Relaxed structures: R-3c Al2O3(0001) on Fm-3m Na2S(111)

1 cell of Al2O3(0001) on 1 of Na2S(111), with [2-1-10] along [10-1]; the film is strained by −3.6% and −3.6% in the plane and +1.9% along its normal. The learned potential PET-MAD placed the film on the substrate, for up to three pairs of terminations. DFT then relaxed up to 6 Å on each side of the interface, with the rest of the substrate held and the rest of the film rigid, and the same atoms of each slab alone.

The interface (16 Al, 10 Na, 24 O and 5 S atoms), relaxed in r2SCAN+rVV10:
55
Lattice="4.5791 0 0 -2.2896 3.9656 0 0 0 48" pbc="T T F"
Na 2.295 1.322 6.876
S 0.008 2.645 7.729
Na 0.011 0.006 8.706
Na -0.006 2.64 10.558
S 0 0 11.49
Na 2.29 1.322 12.424
Na 0 0 14.294
S 2.29 1.322 15.228
Na 0 2.644 16.163
Na 2.29 1.322 18.033
S 0.001 2.645 18.96
Na 0.001 0.003 19.852
Na 0.004 2.651 21.815
S 0.005 0.009 22.593
Na 2.295 1.331 23.705
Al 0.005 0.01 24.96
O 2.962 0.051 25.467
O 0.852 1.395 25.467
O 3.071 2.55 25.467
Al 0.005 2.654 26.414
Al 2.295 1.332 26.691
O -0.716 1.422 27.67
O 1.433 2.646 27.67
O -0.701 3.895 27.67
Al 0.006 0.01 28.56
Al 0.006 2.654 29
O 3.17 0.011 29.878
O 0.714 1.235 29.877
O -1.578 2.751 29.877
Al 2.295 1.333 30.76
Al 0.005 0.011 31.194
O 1.586 0.109 32.078
O 3.709 1.332 32.076
O 1.589 2.558 32.078
Al 0.005 2.654 32.958
Al 2.295 1.332 33.395
O 0.712 1.429 34.275
O -1.409 2.655 34.276
O 0.714 3.879 34.276
Al 0.005 0.011 35.159
Al 0.005 2.654 35.593
O 1.419 0.01 36.474
O -0.7 1.236 36.476
O 1.586 2.752 36.477
Al 2.295 1.332 37.361
Al 0.006 0.01 37.785
O 3.008 0.087 38.684
O 0.861 1.339 38.684
O 3.018 2.571 38.683
Al 0.006 2.654 39.703
Al 2.295 1.332 39.939
O -0.782 1.451 40.883
O 1.441 2.572 40.884
O -0.643 3.937 40.883
Al 0.005 0.01 41.156

The strained slab of R-3c Al2O3(0001) alone (16 Al and 24 O atoms), relaxed in r2SCAN+rVV10:
40
Lattice="4.5791 0 0 -2.2896 3.9656 0 0 0 30.24" pbc="T T F"
Al 0.007 0.015 7.156
O 2.943 0.051 7.41
O 0.86 1.42 7.41
O 3.087 2.54 7.41
Al 0.007 2.659 8.353
Al 2.297 1.337 8.591
O -0.714 1.42 9.61
O 1.441 2.653 9.61
O -0.705 3.903 9.61
Al 0.007 0.015 10.512
Al 0.007 2.659 10.937
O 3.172 0.016 11.822
O 0.716 1.239 11.821
O -1.576 2.756 11.82
Al 2.297 1.337 12.704
Al 0.007 0.015 13.138
O 1.588 0.113 14.022
O 3.71 1.337 14.02
O 1.591 2.562 14.022
Al 0.007 2.659 14.902
Al 2.297 1.337 15.339
O 0.713 1.434 16.219
O -1.407 2.659 16.22
O 0.716 3.883 16.22
Al 0.007 0.015 17.102
Al 0.007 2.659 17.537
O 1.421 0.015 18.418
O -0.699 1.241 18.42
O 1.588 2.757 18.42
Al 2.297 1.337 19.305
Al 0.007 0.015 19.728
O 3.009 0.092 20.628
O 0.863 1.343 20.627
O 3.02 2.576 20.627
Al 0.007 2.659 21.647
Al 2.297 1.337 21.883
O -0.781 1.456 22.827
O 1.443 2.577 22.828
O -0.641 3.942 22.827
Al 0.007 0.015 23.1
